Relaxed structures: P4/mmm MnPt(110) on Pnma MoO3(100)

1 cell of MnPt(110) on 1 of MoO3(100), with [001] along [010]; the film is strained by +1.0% and −2.4% in the plane and +0.7% along its normal. The learned potential PET-MAD placed the film on the substrate, for up to three pairs of terminations. DFT then relaxed up to 6 Å on each side of the interface, with the rest of the substrate held and the rest of the film rigid, and the same atoms of each slab alone.

The interface (6 Mn, 6 Mo, 18 O and 6 Pt atoms), relaxed in r2SCAN+rVV10:
36
Lattice="3.6869 0 0 0 3.9015 0 0 0 44.8" pbc="T T F"
O 0.919 0.112 6.536
Mo 0.919 0.282 8.193
O 0.918 2.015 8.409
O 2.762 3.886 8.733
O 0.917 0.001 10.57
O 2.76 1.88 10.87
Mo 2.764 3.609 11.098
O 2.765 3.767 12.763
O 0.922 1.817 13.358
Mo 0.922 1.651 15.024
O 0.922 3.819 15.246
O 2.765 1.95 15.554
O 0.922 1.951 17.375
O 2.765 0.082 17.683
Mo 2.765 2.25 17.905
O 2.765 2.085 19.571
O 0.922 0.134 20.166
Mo 0.921 0.298 21.827
O 0.922 2.045 22.034
O 2.765 0.049 22.41
O 0.922 3.884 24.153
O 2.765 1.934 24.558
Mo 2.765 3.72 24.67
O 2.765 3.875 26.41
Mn 2.764 0.055 28.353
Pt 0.921 2.003 28.688
Mn 2.764 2.006 30.52
Pt 0.92 0.055 30.565
Mn 2.764 0.056 32.542
Pt 0.92 2.007 32.564
Pt 0.92 0.056 34.572
Mn 2.764 2.007 34.572
Mn 2.764 0.056 36.584
Pt 0.92 2.007 36.584
Pt 0.92 0.056 38.597
Mn 2.764 2.007 38.597

The strained slab of P4/mmm MnPt(110) alone (6 Mn and 6 Pt atoms), relaxed in r2SCAN+rVV10:
12
Lattice="3.6869 0 0 0 3.9015 0 0 0 24" pbc="T T F"
Mn 2.763 0.016 6.887
Pt 0.919 1.968 7.058
Pt 0.919 0.017 8.997
Mn 2.763 1.968 8.952
Mn 2.762 0.016 10.987
Pt 0.919 1.967 10.991
Pt 0.919 0.016 13.006
Mn 2.762 1.967 13.006
Mn 2.762 0.016 15.019
Pt 0.919 1.967 15.019
Pt 0.919 0.016 17.031
Mn 2.762 1.967 17.031
